Relaxed structures from a DFT study of gaseous Ni(C2H4); name: (ethylene)nickel

They can include metastable forms and fragments. An ion may have rearranged or come apart. Learned potentials proposed many of the starting structures.

The neutral form of Ni(C2H4) (2 C, 4 H and 1 Ni atoms, singlet), relaxed in ωB97X-D3(BJ):
7
pbc="F F F"
Ni 0.872 -0.161 -1.37
C -0.624 0.224 -0.279
C 0.494 -0.2 0.483
H -1.454 -0.459 -0.457
H -0.897 1.278 -0.308
H 0.526 -1.209 0.891
H 1.082 0.527 1.041

The cation of Ni(C2H4) (2 C, 4 H and 1 Ni atoms, charge +1, doublet), relaxed in ωB97X-D3(BJ):
7
pbc="F F F"
Ni 0.949 -0.184 -1.475
C -0.662 0.223 -0.178
C 0.413 -0.175 0.564
H -1.433 -0.485 -0.471
H -0.875 1.278 -0.334
H 0.526 -1.21 0.877
H 1.082 0.553 1.017

The anion of Ni(C2H4) (2 C, 4 H and 1 Ni atoms, charge -1, doublet), relaxed in ωB97X-D3(BJ):
7
pbc="F F F"
Ni 0.833 -0.155 -1.416
C -0.64 0.204 -0.266
C 0.525 -0.183 0.461
H -1.463 -0.501 -0.391
H -0.951 1.25 -0.281
H 0.592 -1.183 0.892
H 1.104 0.568 1.002
